Relaxed structures from a DFT study of B at the coincidence interface of Cu(111) with Ru(0001)

They can include metastable forms and reference structures, such as a clean host or a free molecule. Learned potentials proposed many of the starting structures, and made any amorphous part.

A periodic cell (BCu91Ru48), relaxed in r2SCAN with the first 25 atoms held:
140
Lattice="8.8487 2.1895 0 -6.3205 6.5684 0 0 0 23.3596" pbc="T T T"
Ru 1.865 1.82 19.224
Ru -0.64 2.51 19.224
Ru 6.286 2.876 19.211
Ru 3.736 3.631 19.201
Ru 1.248 4.398 19.211
Ru -1.245 5.075 19.206
Ru 5.706 5.415 19.201
Ru -3.764 5.81 19.211
Ru 3.176 6.228 19.201
Ru -6.305 6.564 19.224
Ru 0.625 6.946 19.206
Ru -1.931 7.631 19.206
Cu 0.414 1.442 21.442
Cu 3.009 1.428 21.478
Cu 5.542 1.465 21.459
Cu 1.751 3.516 21.503
Cu -0.872 3.696 21.478
Cu 6.797 3.752 21.503
Cu 0.398 5.747 21.459
Cu -4.779 5.815 21.503
Cu -2.171 5.871 21.459
Cu 1.633 7.959 21.478
Cu 4.341 3.645 21.597
Cu -3.459 3.742 21.597
Cu 2.886 5.696 21.597
Cu 1.705 0.701 0.169
Cu -2.101 2.89 0.218
Cu 0.412 2.859 0.169
Cu 2.984 2.865 0.213
Cu 5.544 2.861 0.222
Cu 8.038 2.854 0.166
Cu 1.664 5.014 0.224
Cu -3.372 5.109 0.233
Cu -0.858 5.067 0.187
Cu 0.442 7.218 0.181
Cu 2.953 7.229 0.211
Cu -2.071 7.269 0.184
Cu 4.228 5.059 0.274
Cu -0.811 2.093 2.244
Cu 1.715 2.114 2.244
Cu 6.797 2.093 2.248
Cu -5.849 6.484 2.237
Cu -0.807 6.487 2.245
Cu 4.26 2.117 2.259
Cu -2.082 4.302 2.269
Cu 0.433 4.283 2.25
Cu 2.976 4.291 2.281
Cu 5.519 4.293 2.285
Cu -3.329 6.514 2.261
Cu 1.724 6.472 2.253
Cu 4.254 6.494 2.286
Cu 0.487 1.333 4.297
Cu 3.01 1.366 4.314
Cu -3.311 3.534 4.345
Cu -0.793 3.517 4.308
Cu 1.73 3.532 4.313
Cu 4.267 3.543 4.333
Cu 6.805 3.525 4.317
Cu -4.56 5.734 4.318
Cu -2.048 5.73 4.312
Cu 0.476 5.718 4.292
Cu 3.011 5.725 4.323
Cu -0.782 7.919 4.299
Cu 1.758 7.909 4.293
Cu -0.765 4.941 6.338
Cu 0.508 7.156 6.322
Cu 1.798 0.594 6.376
Cu 0.494 2.734 6.354
Cu -2.027 2.751 6.397
Cu 3.011 2.799 6.39
Cu 5.545 2.783 6.365
Cu 8.102 2.762 6.359
Cu -3.272 4.965 6.398
Cu 1.76 4.964 6.351
Cu 4.288 4.973 6.409
Cu -2.024 7.167 6.356
Cu 3.061 7.165 6.354
Cu 0.524 4.125 8.349
Cu -0.734 6.366 8.337
Cu 1.826 6.43 8.344
Cu 4.268 2.042 8.411
Cu 6.822 2.029 8.364
Cu -5.733 6.418 8.409
Cu -0.749 1.965 8.475
Cu 1.793 2.009 8.476
Cu -1.986 4.156 8.451
Cu 3.025 4.247 8.485
Cu 5.548 4.204 8.471
Cu -3.222 6.383 8.464
Cu 4.346 6.41 8.473
Cu 0.645 5.523 10.242
Cu -0.818 7.797 10.331
Cu 1.831 7.967 10.344
Cu 3.056 1.161 10.548
Cu -0.635 3.403 10.533
Cu 6.756 3.458 10.536
Cu -1.885 5.52 10.492
Cu 0.538 1.289 10.575
Cu -3.232 3.432 10.591
Cu 1.881 3.435 10.561
Cu 4.274 3.429 10.556
Cu -4.478 5.647 10.557
Cu 3.11 5.745 10.553
B 0.584 6.977 11.567
Ru 1.473 0.366 12.815
Ru -1.024 1.11 12.834
Ru 3.357 2.216 12.826
Ru 0.804 2.896 12.815
Ru -1.723 3.659 12.825
Ru 5.283 4.025 12.835
Ru 2.734 4.688 12.838
Ru 0.155 5.39 12.795
Ru -2.386 6.234 12.84
Ru 4.608 6.556 12.833
Ru 2.173 7.293 12.823
Ru 5.834 1.534 12.857
Ru 1.881 1.821 14.944
Ru 1.25 4.378 14.925
Ru -1.288 5.104 14.927
Ru 0.623 6.924 14.935
Ru -1.914 7.657 14.937
Ru 2.515 8.748 14.94
Ru -0.65 2.55 14.954
Ru 6.315 2.926 14.962
Ru 3.782 3.649 14.963
Ru 5.672 5.466 14.967
Ru -3.809 5.828 14.957
Ru 3.153 6.185 14.959
Ru 3.357 2.176 17.096
Ru 0.83 2.914 17.096
Ru 7.786 3.265 17.12
Ru -1.691 3.638 17.101
Ru 5.252 3.994 17.118
Ru 2.721 4.738 17.128
Ru 0.195 5.468 17.081
Ru -2.319 6.191 17.096
Ru 4.632 6.556 17.117
Ru -4.851 6.922 17.1
Ru 2.096 7.288 17.107
Ru -0.434 8.009 17.086

A periodic cell (BCu90Ru48), relaxed in r2SCAN with the first 25 atoms held:
139
Lattice="8.8487 2.1895 0 -6.3205 6.5684 0 0 0 23.3596" pbc="T T T"
Ru 1.865 1.82 19.224
Ru -0.64 2.51 19.224
Ru 6.286 2.876 19.211
Ru 3.736 3.631 19.201
Ru 1.248 4.398 19.211
Ru -1.245 5.075 19.206
Ru 5.706 5.415 19.201
Ru -3.764 5.81 19.211
Ru 3.176 6.228 19.201
Ru -6.305 6.564 19.224
Ru 0.625 6.946 19.206
Ru -1.931 7.631 19.206
Cu 0.414 1.442 21.442
Cu 3.009 1.428 21.478
Cu 5.542 1.465 21.459
Cu 1.751 3.516 21.503
Cu -0.872 3.696 21.478
Cu 6.797 3.752 21.503
Cu 0.398 5.747 21.459
Cu -4.779 5.815 21.503
Cu -2.171 5.871 21.459
Cu 1.633 7.959 21.478
Cu 4.341 3.645 21.597
Cu -3.459 3.742 21.597
Cu 2.886 5.696 21.597
Cu 1.657 0.778 0.178
Cu 0.372 2.938 0.179
Cu 2.94 2.944 0.228
Cu 5.501 2.935 0.244
Cu 7.993 2.931 0.184
Cu -2.142 2.961 0.225
Cu -0.9 5.143 0.191
Cu 1.622 5.098 0.239
Cu -3.42 5.183 0.229
Cu -2.116 7.344 0.194
Cu 0.398 7.299 0.198
Cu 2.906 7.309 0.225
Cu 4.185 5.134 0.284
Cu -0.895 2.243 2.269
Cu 6.714 2.242 2.285
Cu 1.627 2.262 2.265
Cu 4.175 2.258 2.283
Cu -2.167 4.447 2.275
Cu 0.348 4.436 2.274
Cu 2.893 4.441 2.302
Cu 5.437 4.436 2.305
Cu -5.94 6.635 2.269
Cu -0.89 6.633 2.265
Cu 1.639 6.626 2.284
Cu 4.167 6.641 2.298
Cu -3.419 6.656 2.267
Cu 0.351 1.563 4.345
Cu 2.875 1.571 4.331
Cu 5.419 1.559 4.338
Cu -0.921 3.744 4.339
Cu 1.604 3.756 4.343
Cu -2.176 5.943 4.322
Cu 0.356 5.942 4.335
Cu -4.7 5.95 4.341
Cu -3.437 3.746 4.352
Cu 4.146 3.747 4.354
Cu 6.681 3.743 4.359
Cu 2.888 5.944 4.355
Cu 1.629 8.13 4.354
Cu 1.598 0.877 6.416
Cu -2.194 3.052 6.429
Cu 0.322 3.064 6.413
Cu 2.842 3.068 6.399
Cu 5.395 3.05 6.415
Cu 7.925 3.06 6.438
Cu -3.454 5.242 6.386
Cu -0.925 5.249 6.377
Cu 4.133 5.234 6.418
Cu 1.608 5.262 6.407
Cu -2.199 7.445 6.372
Cu 0.344 7.439 6.415
Cu 2.878 7.446 6.421
Cu 4.064 2.395 8.432
Cu 0.352 4.579 8.449
Cu -3.47 6.717 8.448
Cu -0.974 6.753 8.436
Cu 0.331 0.177 8.513
Cu -0.949 2.378 8.52
Cu 1.559 2.374 8.485
Cu 6.626 2.363 8.501
Cu 5.376 4.541 8.505
Cu -2.191 4.567 8.459
Cu 2.843 4.563 8.49
Cu 4.112 6.704 8.465
Cu 1.596 6.766 8.492
B -2.209 6.026 10.047
Cu 2.731 1.536 10.5
Cu 5.176 1.683 10.484
Cu -3.338 3.855 10.546
Cu -0.867 4.014 10.53
Cu -4.694 5.911 10.526
Cu 0.236 6.22 10.509
Cu 0.291 1.659 10.59
Cu 1.571 3.9 10.571
Cu 4.041 3.851 10.587
Cu 6.621 3.875 10.584
Cu 2.839 6.056 10.59
Cu 1.532 8.294 10.578
Ru -2.279 6.126 11.998
Ru 3.427 2.134 12.828
Ru 0.854 2.862 12.826
Ru 7.823 3.226 12.82
Ru -1.718 3.588 12.84
Ru 5.297 3.981 12.832
Ru 2.756 4.683 12.839
Ru 4.634 6.556 12.843
Ru -4.803 6.929 12.819
Ru 2.118 7.236 12.832
Ru -0.366 7.945 12.825
Ru 0.209 5.388 12.852
Ru 1.92 1.785 14.939
Ru -0.627 2.515 14.937
Ru 6.327 2.874 14.925
Ru -1.277 5.083 14.934
Ru 5.689 5.446 14.946
Ru -3.767 5.806 14.949
Ru 0.636 6.885 14.933
Ru -1.891 7.605 14.933
Ru 2.547 8.72 14.932
Ru 3.798 3.612 14.951
Ru 1.278 4.338 14.957
Ru 3.173 6.162 14.957
Ru 3.371 2.158 17.106
Ru 0.839 2.895 17.104
Ru 7.792 3.249 17.086
Ru -1.684 3.62 17.101
Ru 5.264 3.975 17.111
Ru 2.737 4.722 17.108
Ru 0.205 5.451 17.081
Ru -2.309 6.174 17.075
Ru 4.646 6.542 17.122
Ru -4.838 6.907 17.107
Ru 2.108 7.275 17.097
Ru -0.424 7.993 17.081

A periodic cell (BCu91Ru48), relaxed in r2SCAN with the first 25 atoms held:
140
Lattice="8.8487 2.1895 0 -6.3205 6.5684 0 0 0 23.3596" pbc="T T T"
Ru 1.865 1.82 19.224
Ru -0.64 2.51 19.224
Ru 6.286 2.876 19.211
Ru 3.736 3.631 19.201
Ru 1.248 4.398 19.211
Ru -1.245 5.075 19.206
Ru 5.706 5.415 19.201
Ru -3.764 5.81 19.211
Ru 3.176 6.228 19.201
Ru -6.305 6.564 19.224
Ru 0.625 6.946 19.206
Ru -1.931 7.631 19.206
Cu 0.414 1.442 21.442
Cu 3.009 1.428 21.478
Cu 5.542 1.465 21.459
Cu 1.751 3.516 21.503
Cu -0.872 3.696 21.478
Cu 6.797 3.752 21.503
Cu 0.398 5.747 21.459
Cu -4.779 5.815 21.503
Cu -2.171 5.871 21.459
Cu 1.633 7.959 21.478
Cu 4.341 3.645 21.597
Cu -3.459 3.742 21.597
Cu 2.886 5.696 21.597
Cu 1.664 0.698 0.171
Cu -2.14 2.886 0.218
Cu 0.373 2.857 0.168
Cu 2.946 2.86 0.213
Cu 5.505 2.855 0.23
Cu 7.998 2.852 0.171
Cu 1.626 5.013 0.222
Cu -3.413 5.107 0.231
Cu -0.897 5.066 0.185
Cu 0.403 7.217 0.184
Cu 2.913 7.229 0.214
Cu -2.11 7.265 0.187
Cu 4.191 5.053 0.27
Cu -0.887 2.089 2.249
Cu 1.636 2.108 2.241
Cu 0.358 4.282 2.248
Cu -5.927 6.48 2.249
Cu -0.882 6.482 2.249
Cu 4.184 2.107 2.262
Cu 6.722 2.086 2.261
Cu -2.155 4.298 2.266
Cu 2.904 4.285 2.274
Cu 5.447 4.284 2.285
Cu -3.406 6.505 2.258
Cu 1.649 6.47 2.259
Cu 4.179 6.485 2.277
Cu 0.366 1.331 4.309
Cu 2.889 1.349 4.303
Cu -0.903 3.519 4.31
Cu 1.62 3.528 4.302
Cu 4.161 3.528 4.326
Cu 6.694 3.514 4.333
Cu -4.674 5.713 4.31
Cu -2.159 5.724 4.316
Cu 0.366 5.717 4.301
Cu 2.904 5.716 4.317
Cu 5.433 5.714 4.33
Cu -0.895 7.909 4.313
Cu 1.646 7.901 4.318
Cu 1.62 0.548 6.348
Cu 1.624 4.965 6.344
Cu -2.164 2.744 6.392
Cu 0.345 2.755 6.359
Cu 2.867 2.775 6.355
Cu 5.397 2.763 6.395
Cu 7.945 2.75 6.402
Cu -3.412 4.944 6.39
Cu -0.904 4.95 6.355
Cu 4.166 4.961 6.378
Cu 2.912 7.142 6.373
Cu -2.197 7.164 6.36
Cu 0.353 7.153 6.352
Cu 1.59 1.921 8.352
Cu 6.621 2.014 8.448
Cu -2.135 4.148 8.445
Cu 0.39 4.197 8.388
Cu 2.902 4.228 8.385
Cu -3.454 6.34 8.449
Cu -0.974 6.41 8.35
Cu 1.626 6.429 8.373
Cu -0.906 1.984 8.481
Cu 4.057 2.03 8.46
Cu 5.405 4.194 8.467
Cu -5.976 6.362 8.472
Cu 4.168 6.374 8.471
Cu 1.844 3.187 10.308
Cu 0.278 5.828 10.303
Cu -0.671 3.47 10.528
Cu -2.155 5.486 10.47
Cu 2.796 5.673 10.485
Cu -1.07 7.832 10.461
Cu 1.488 7.95 10.513
Cu 2.863 1.035 10.572
Cu 0.36 1.222 10.562
Cu 4.171 3.473 10.571
Cu 6.644 3.507 10.559
Cu -4.786 5.558 10.569
Cu 5.444 5.611 10.576
B 1.214 4.543 11.516
Ru 1.481 0.374 12.808
Ru -1.019 1.086 12.817
Ru 5.956 1.485 12.837
Ru 3.409 2.183 12.818
Ru 0.82 2.874 12.766
Ru -1.735 3.659 12.83
Ru 5.292 4.026 12.834
Ru 2.803 4.725 12.847
Ru -2.332 6.252 12.833
Ru 4.628 6.571 12.833
Ru 2.15 7.294 12.842
Ru 0.132 5.542 12.863
Ru 4.432 1.098 14.938
Ru 1.902 1.829 14.931
Ru -0.634 2.554 14.927
Ru -1.278 5.092 14.944
Ru -3.791 5.835 14.937
Ru -6.312 6.564 14.947
Ru 0.647 6.936 14.942
Ru 6.326 2.922 14.951
Ru 3.8 3.638 14.976
Ru 1.265 4.369 14.953
Ru 5.686 5.464 14.972
Ru 3.167 6.19 14.95
Ru 3.364 2.172 17.11
Ru 0.835 2.911 17.103
Ru 7.794 3.27 17.099
Ru -1.682 3.633 17.118
Ru 5.261 3.993 17.119
Ru 2.73 4.74 17.121
Ru 0.205 5.469 17.085
Ru -2.312 6.193 17.077
Ru 4.642 6.558 17.116
Ru -4.84 6.924 17.095
Ru 2.108 7.29 17.115
Ru -0.424 8.012 17.081

A periodic cell (BCu90Ru48), relaxed in r2SCAN with the first 25 atoms held:
139
Lattice="8.8487 2.1895 0 -6.3205 6.5684 0 0 0 23.3596" pbc="T T T"
Ru 1.865 1.82 19.224
Ru -0.64 2.51 19.224
Ru 6.286 2.876 19.211
Ru 3.736 3.631 19.201
Ru 1.248 4.398 19.211
Ru -1.245 5.075 19.206
Ru 5.706 5.415 19.201
Ru -3.764 5.81 19.211
Ru 3.176 6.228 19.201
Ru -6.305 6.564 19.224
Ru 0.625 6.946 19.206
Ru -1.931 7.631 19.206
Cu 0.414 1.442 21.442
Cu 3.009 1.428 21.478
Cu 5.542 1.465 21.459
Cu 1.751 3.516 21.503
Cu -0.872 3.696 21.478
Cu 6.797 3.752 21.503
Cu 0.398 5.747 21.459
Cu -4.779 5.815 21.503
Cu -2.171 5.871 21.459
Cu 1.633 7.959 21.478
Cu 4.341 3.645 21.597
Cu -3.459 3.742 21.597
Cu 2.886 5.696 21.597
Cu 1.661 0.72 0.176
Cu -2.146 2.909 0.226
Cu 0.371 2.881 0.177
Cu 2.943 2.882 0.225
Cu 5.499 2.879 0.24
Cu 7.992 2.875 0.176
Cu 1.623 5.036 0.234
Cu -3.417 5.127 0.238
Cu -0.9 5.086 0.198
Cu 0.398 7.239 0.194
Cu -2.114 7.286 0.198
Cu 2.907 7.25 0.22
Cu 4.184 5.076 0.281
Cu -0.897 2.136 2.26
Cu 1.633 2.148 2.259
Cu 4.182 2.149 2.286
Cu 6.713 2.132 2.275
Cu -2.167 4.342 2.286
Cu 0.354 4.322 2.275
Cu 2.898 4.321 2.299
Cu 5.433 4.332 2.306
Cu -5.938 6.524 2.255
Cu -3.413 6.547 2.273
Cu -0.886 6.525 2.275
Cu 1.639 6.507 2.275
Cu 4.165 6.528 2.295
Cu 0.353 1.401 4.316
Cu 2.896 1.413 4.332
Cu -0.923 3.589 4.337
Cu 1.613 3.577 4.343
Cu 6.677 3.589 4.345
Cu -4.694 5.785 4.325
Cu -2.17 5.792 4.346
Cu 0.356 5.77 4.345
Cu 2.883 5.757 4.341
Cu 1.629 7.956 4.321
Cu 5.429 1.404 4.354
Cu -3.445 3.598 4.364
Cu 4.157 3.585 4.375
Cu 2.889 7.189 6.35
Cu 1.623 0.683 6.352
Cu 0.301 2.85 6.394
Cu 7.92 2.823 6.366
Cu -2.211 2.85 6.411
Cu 2.865 2.855 6.428
Cu -0.936 5.039 6.412
Cu 1.588 5.001 6.41
Cu 4.127 5.032 6.442
Cu -3.445 5.066 6.42
Cu 0.355 7.209 6.415
Cu -2.168 7.254 6.413
Cu 5.418 2.841 6.456
Cu -5.925 6.427 8.302
Cu -1.005 2 8.43
Cu 1.478 2.152 8.437
Cu 1.674 6.447 8.419
Cu 6.692 1.993 8.541
Cu 4.086 2.174 8.512
Cu -2.209 4.279 8.486
Cu 0.245 4.305 8.531
Cu 2.823 4.322 8.523
Cu 5.352 4.282 8.505
Cu -0.952 6.486 8.488
Cu 4.207 6.521 8.496
Cu -3.434 6.604 8.471
Cu 0.175 0.391 10.543
Cu 6.373 3.307 10.534
Cu 0.544 6.653 10.512
Cu -0.517 2.789 10.615
Cu -3.236 3.416 10.609
Cu 3.902 3.653 10.624
Cu 1.426 4.299 10.636
Cu -1.334 5.105 10.619
Cu -3.872 5.8 10.649
Cu 3.099 6.176 10.599
Cu -1.833 7.601 10.605
Cu 2.145 1.824 10.658
B 1.06 8.365 11.334
Ru -1.032 1.113 12.787
Ru 3.411 2.181 12.838
Ru 0.871 2.895 12.82
Ru -1.681 3.632 12.818
Ru 5.268 4.028 12.83
Ru 2.763 4.733 12.832
Ru 0.215 5.416 12.808
Ru -2.31 6.194 12.816
Ru 4.632 6.556 12.831
Ru -4.802 6.933 12.827
Ru 2.132 7.277 12.766
Ru -0.42 8.01 12.774
Ru 1.901 1.809 14.947
Ru 6.324 2.905 14.93
Ru 3.8 3.635 14.949
Ru 1.275 4.366 14.931
Ru -1.258 5.094 14.919
Ru 5.696 5.456 14.944
Ru -3.79 5.82 14.942
Ru 0.641 6.915 14.903
Ru 2.539 8.743 14.931
Ru -0.623 2.546 14.966
Ru 3.173 6.186 14.973
Ru -1.898 7.646 14.96
Ru 3.367 2.171 17.105
Ru 0.842 2.908 17.108
Ru 7.792 3.262 17.098
Ru -1.683 3.633 17.102
Ru 5.263 3.988 17.115
Ru 2.733 4.734 17.116
Ru 0.208 5.465 17.079
Ru -2.31 6.182 17.083
Ru 4.645 6.55 17.117
Ru -4.842 6.915 17.11
Ru 2.103 7.286 17.094
Ru -0.423 8.005 17.073

A periodic cell (BCu91Ru48), relaxed in r2SCAN with the first 25 atoms held:
140
Lattice="8.8487 2.1895 0 -6.3205 6.5684 0 0 0 23.3596" pbc="T T T"
Ru 1.865 1.82 19.224
Ru -0.64 2.51 19.224
Ru 6.286 2.876 19.211
Ru 3.736 3.631 19.201
Ru 1.248 4.398 19.211
Ru -1.245 5.075 19.206
Ru 5.706 5.415 19.201
Ru -3.764 5.81 19.211
Ru 3.176 6.228 19.201
Ru -6.305 6.564 19.224
Ru 0.625 6.946 19.206
Ru -1.931 7.631 19.206
Cu 0.414 1.442 21.442
Cu 3.009 1.428 21.478
Cu 5.542 1.465 21.459
Cu 1.751 3.516 21.503
Cu -0.872 3.696 21.478
Cu 6.797 3.752 21.503
Cu 0.398 5.747 21.459
Cu -4.779 5.815 21.503
Cu -2.171 5.871 21.459
Cu 1.633 7.959 21.478
Cu 4.341 3.645 21.597
Cu -3.459 3.742 21.597
Cu 2.886 5.696 21.597
Cu 1.682 0.736 0.168
Cu -2.121 2.922 0.213
Cu 0.393 2.894 0.168
Cu 2.964 2.9 0.214
Cu 5.524 2.893 0.226
Cu 8.018 2.888 0.168
Cu -3.396 5.142 0.226
Cu -0.879 5.1 0.182
Cu 1.644 5.051 0.225
Cu -2.091 7.302 0.183
Cu 0.422 7.252 0.182
Cu 2.931 7.265 0.213
Cu 4.207 5.092 0.274
Cu -0.851 2.16 2.242
Cu 1.674 2.181 2.243
Cu 6.759 2.155 2.25
Cu -5.89 6.552 2.243
Cu -0.845 6.55 2.241
Cu 4.22 2.18 2.259
Cu -2.123 4.365 2.259
Cu 0.394 4.35 2.25
Cu 2.937 4.357 2.282
Cu 5.48 4.355 2.281
Cu 1.686 6.538 2.258
Cu -3.37 6.577 2.251
Cu 4.212 6.559 2.282
Cu 0.422 1.441 4.301
Cu 5.482 1.44 4.296
Cu 2.946 1.458 4.305
Cu -3.371 3.625 4.329
Cu -0.854 3.618 4.305
Cu 1.669 3.634 4.314
Cu 4.21 3.634 4.33
Cu 6.747 3.613 4.312
Cu -4.623 5.833 4.312
Cu -2.107 5.823 4.296
Cu 0.42 5.817 4.296
Cu 2.955 5.822 4.33
Cu 1.703 8.005 4.305
Cu -0.84 5.079 6.336
Cu -2.107 7.287 6.336
Cu 0.438 7.282 6.337
Cu 1.691 0.731 6.368
Cu -2.107 2.86 6.37
Cu 0.41 2.891 6.369
Cu 2.924 2.924 6.372
Cu 5.473 2.893 6.362
Cu 8.029 2.892 6.369
Cu -3.354 5.084 6.361
Cu 1.689 5.103 6.364
Cu 4.218 5.09 6.408
Cu 2.991 7.294 6.372
Cu -0.834 6.548 8.347
Cu 4.147 2.194 8.376
Cu 6.761 2.187 8.379
Cu -2.083 4.28 8.374
Cu 0.439 4.343 8.382
Cu -3.383 6.549 8.376
Cu 1.753 6.601 8.378
Cu -0.831 2.144 8.473
Cu 1.67 2.18 8.471
Cu 5.462 4.321 8.473
Cu 2.937 4.399 8.474
Cu 4.267 6.546 8.473
Cu -5.869 6.564 8.471
Cu 5.403 1.569 10.299
Cu -2.17 5.679 10.294
Cu 0.589 5.83 10.305
Cu 2.905 1.322 10.501
Cu -0.708 3.643 10.508
Cu 1.622 8.116 10.506
Cu 0.429 1.44 10.597
Cu -3.326 3.565 10.569
Cu 1.75 3.63 10.552
Cu 4.146 3.629 10.567
Cu 6.718 3.679 10.551
Cu -4.652 5.767 10.551
Cu 2.998 5.883 10.57
B -0.841 6.544 11.474
Ru 5.939 1.471 12.822
Ru 3.372 2.205 12.823
Ru 0.822 2.883 12.825
Ru 7.816 3.245 12.823
Ru -1.722 3.603 12.824
Ru 5.295 4.003 12.834
Ru 2.736 4.686 12.834
Ru 0.221 5.394 12.823
Ru -2.371 6.194 12.818
Ru 4.607 6.559 12.834
Ru -4.847 6.931 12.825
Ru 2.139 7.249 12.823
Ru 1.897 1.803 14.941
Ru -0.639 2.535 14.942
Ru -1.277 5.08 14.923
Ru 0.637 6.907 14.924
Ru -1.901 7.651 14.922
Ru 2.523 8.732 14.943
Ru 6.32 2.914 14.983
Ru 3.794 3.631 14.955
Ru 1.273 4.346 14.984
Ru 5.677 5.455 14.957
Ru -3.813 5.811 14.983
Ru 3.157 6.173 14.959
Ru 3.365 2.166 17.104
Ru 0.833 2.9 17.105
Ru 7.792 3.258 17.106
Ru -1.688 3.629 17.103
Ru 5.255 3.987 17.122
Ru 2.732 4.732 17.121
Ru 0.2 5.459 17.077
Ru -2.314 6.185 17.078
Ru 4.638 6.545 17.123
Ru -4.847 6.916 17.106
Ru 2.099 7.28 17.104
Ru -0.429 7.999 17.078

A periodic cell (BCu91Ru48), relaxed in r2SCAN with the first 25 atoms held:
140
Lattice="8.8487 2.1895 0 -6.3205 6.5684 0 0 0 23.3596" pbc="T T T"
Ru 1.865 1.82 19.224
Ru -0.64 2.51 19.224
Ru 6.286 2.876 19.211
Ru 3.736 3.631 19.201
Ru 1.248 4.398 19.211
Ru -1.245 5.075 19.206
Ru 5.706 5.415 19.201
Ru -3.764 5.81 19.211
Ru 3.176 6.228 19.201
Ru -6.305 6.564 19.224
Ru 0.625 6.946 19.206
Ru -1.931 7.631 19.206
Cu 0.414 1.442 21.442
Cu 3.009 1.428 21.478
Cu 5.542 1.465 21.459
Cu 1.751 3.516 21.503
Cu -0.872 3.696 21.478
Cu 6.797 3.752 21.503
Cu 0.398 5.747 21.459
Cu -4.779 5.815 21.503
Cu -2.171 5.871 21.459
Cu 1.633 7.959 21.478
Cu 4.341 3.645 21.597
Cu -3.459 3.742 21.597
Cu 2.886 5.696 21.597
Cu 1.66 0.729 0.169
Cu -2.144 2.916 0.214
Cu 0.371 2.888 0.168
Cu 2.942 2.894 0.215
Cu 5.501 2.885 0.229
Cu 7.994 2.882 0.17
Cu 1.62 5.045 0.222
Cu -3.419 5.136 0.228
Cu -0.902 5.094 0.184
Cu 0.398 7.247 0.183
Cu -2.115 7.294 0.186
Cu 2.907 7.259 0.213
Cu 4.186 5.086 0.272
Cu -0.894 2.148 2.245
Cu 1.631 2.166 2.244
Cu -5.935 6.54 2.246
Cu -0.89 6.538 2.246
Cu 6.714 2.145 2.255
Cu 4.174 2.165 2.261
Cu 0.351 4.338 2.25
Cu 2.892 4.347 2.276
Cu 5.437 4.344 2.281
Cu -2.165 4.354 2.262
Cu 1.638 6.528 2.259
Cu 4.167 6.547 2.282
Cu -3.416 6.563 2.258
Cu 0.357 1.42 4.308
Cu 2.881 1.434 4.315
Cu 5.416 1.423 4.302
Cu -3.436 3.612 4.327
Cu -0.916 3.604 4.309
Cu 1.61 3.612 4.309
Cu 4.143 3.617 4.319
Cu 6.682 3.603 4.317
Cu -4.693 5.811 4.32
Cu -2.172 5.807 4.309
Cu 0.354 5.796 4.301
Cu 2.886 5.805 4.325
Cu 1.634 7.988 4.308
Cu 0.348 7.254 6.34
Cu 1.606 0.694 6.383
Cu -2.193 2.861 6.373
Cu 0.331 2.868 6.364
Cu 2.855 2.891 6.373
Cu 5.38 2.881 6.357
Cu 7.932 2.868 6.373
Cu -3.441 5.068 6.372
Cu -0.923 5.06 6.357
Cu 1.605 5.062 6.36
Cu 4.133 5.07 6.386
Cu -2.187 7.267 6.36
Cu 2.888 7.262 6.378
Cu -0.954 2.125 8.434
Cu 1.584 2.162 8.435
Cu 4.072 2.162 8.426
Cu 6.59 2.151 8.371
Cu -2.188 4.293 8.412
Cu 0.34 4.32 8.405
Cu -3.451 6.521 8.418
Cu -0.936 6.525 8.382
Cu 1.608 6.517 8.381
Cu 4.151 6.513 8.446
Cu 5.367 4.318 8.456
Cu 2.862 4.358 8.456
Cu -5.992 6.516 8.463
Cu -2.167 5.667 10.422
Cu 0.308 5.813 10.399
Cu 1.315 7.952 10.374
Cu 2.775 1.341 10.512
Cu 5.18 1.367 10.463
Cu 0.339 1.515 10.479
Cu -0.828 3.604 10.491
Cu 6.591 3.579 10.523
Cu 1.645 3.682 10.531
Cu -4.64 5.713 10.49
Cu 2.859 5.874 10.539
Cu 4.065 3.598 10.57
Cu 5.449 5.714 10.558
B -6.193 6.462 11.574
Ru -1.059 1.105 12.807
Ru 3.418 2.185 12.816
Ru 0.841 2.899 12.83
Ru -1.715 3.633 12.83
Ru 5.3 4.006 12.82
Ru 2.748 4.681 12.819
Ru 0.211 5.406 12.844
Ru -2.299 6.215 12.839
Ru 4.639 6.546 12.841
Ru -4.726 6.951 12.836
Ru 2.091 7.165 12.815
Ru -0.386 8.001 12.845
Ru -0.63 2.532 14.936
Ru 6.325 2.899 14.94
Ru 1.274 4.356 14.948
Ru -1.264 5.083 14.923
Ru -3.788 5.814 14.942
Ru 0.637 6.91 14.934
Ru -1.889 7.654 14.935
Ru 1.903 1.821 14.957
Ru 3.801 3.634 14.958
Ru 5.685 5.45 14.962
Ru 3.172 6.178 14.953
Ru 2.538 8.733 14.967
Ru 3.369 2.169 17.1
Ru 0.836 2.906 17.116
Ru 7.79 3.26 17.106
Ru -1.683 3.627 17.096
Ru 5.263 3.986 17.115
Ru 2.734 4.732 17.114
Ru 0.205 5.46 17.076
Ru -2.309 6.185 17.078
Ru 4.644 6.55 17.134
Ru -4.838 6.915 17.107
Ru 2.105 7.28 17.104
Ru -0.425 8.002 17.095
